Relaxed structures: P63/mmc BN(0001) on R-3m Sb2Te3(0001)

3 cells of BN(0001) on 1 of Sb2Te3(0001), with [01-10] along [1-210]; the film is strained by −1.2% and −1.2% in the plane and −0.6% along its normal. The learned potential PET-MAD placed the film on the substrate, for up to three pairs of terminations. DFT then relaxed up to 6 Å on each side of the interface, with the rest of the substrate held and the rest of the film rigid, and the same atoms of each slab alone.

The interface (18 B, 18 N, 6 Sb and 9 Te atoms), relaxed in r2SCAN+rVV10:
51
Lattice="4.2821 0 0 -2.141 3.7084 0 0 0 61.44" pbc="T T F"
Te 0.005 0 6.706
Sb 2.145 1.239 8.397
Te 0.002 2.474 10.37
Sb 0 0 12.337
Te 2.141 1.236 14.038
Te 0 2.472 17.067
Sb 0 0 18.768
Te 2.141 1.236 20.742
Sb 0 2.472 22.716
Te 0 0 24.417
Te 2.141 1.236 27.446
Sb 0 2.472 29.147
Te 4.275 0.006 31.119
Sb 2.151 1.234 33.09
Te -0.012 2.482 34.781
N 1.392 0.341 38.267
B 2.819 0.341 38.275
N -0.749 1.577 38.284
B 0.678 1.577 38.275
B -1.463 2.813 38.276
N 1.392 2.813 38.275
B 1.395 0.364 41.565
N 2.822 0.363 41.564
B -0.746 1.6 41.564
N 0.681 1.6 41.564
N -1.46 2.836 41.564
B 1.395 2.836 41.564
N 1.402 0.368 44.817
B 2.829 0.368 44.817
N -0.739 1.605 44.817
B 0.688 1.605 44.817
B -1.453 2.841 44.817
N 1.402 2.841 44.817
B 1.402 0.368 48.034
N 2.829 0.368 48.034
B -0.739 1.605 48.034
N 0.688 1.605 48.034
N -1.453 2.841 48.034
B 1.402 2.841 48.034
N 1.401 0.351 51.367
B 2.829 0.351 51.367
N -0.74 1.587 51.367
B 0.688 1.587 51.367
B -1.453 2.823 51.367
N 1.401 2.823 51.367
B 1.409 0.366 54.663
N 2.836 0.366 54.661
B -0.732 1.602 54.663
N 0.695 1.602 54.661
N -1.446 2.838 54.661
B 1.409 2.838 54.663

The strained slab of P63/mmc BN(0001) alone (18 B and 18 N atoms), relaxed in r2SCAN+rVV10:
36
Lattice="4.2821 0 0 -2.141 3.7084 0 0 0 30.24" pbc="T T F"
N 1.418 0.368 6.878
B 2.846 0.368 6.876
N -0.723 1.604 6.878
B 0.705 1.605 6.876
B -1.436 2.841 6.876
N 1.418 2.841 6.878
B 1.407 0.372 10.19
N 2.835 0.372 10.19
B -0.734 1.608 10.19
N 0.694 1.608 10.19
N -1.447 2.844 10.19
B 1.407 2.845 10.19
N 1.408 0.377 13.517
B 2.835 0.377 13.517
N -0.733 1.613 13.517
B 0.694 1.613 13.517
B -1.447 2.849 13.517
N 1.408 2.849 13.517
B 1.408 0.377 16.734
N 2.835 0.377 16.734
B -0.733 1.613 16.734
N 0.694 1.613 16.734
N -1.447 2.849 16.734
B 1.408 2.849 16.734
N 1.407 0.359 20.067
B 2.835 0.359 20.067
N -0.734 1.595 20.067
B 0.694 1.595 20.067
B -1.447 2.831 20.067
N 1.407 2.831 20.067
B 1.415 0.374 23.364
N 2.842 0.374 23.361
B -0.726 1.61 23.364
N 0.701 1.61 23.361
N -1.44 2.847 23.361
B 1.415 2.846 23.364
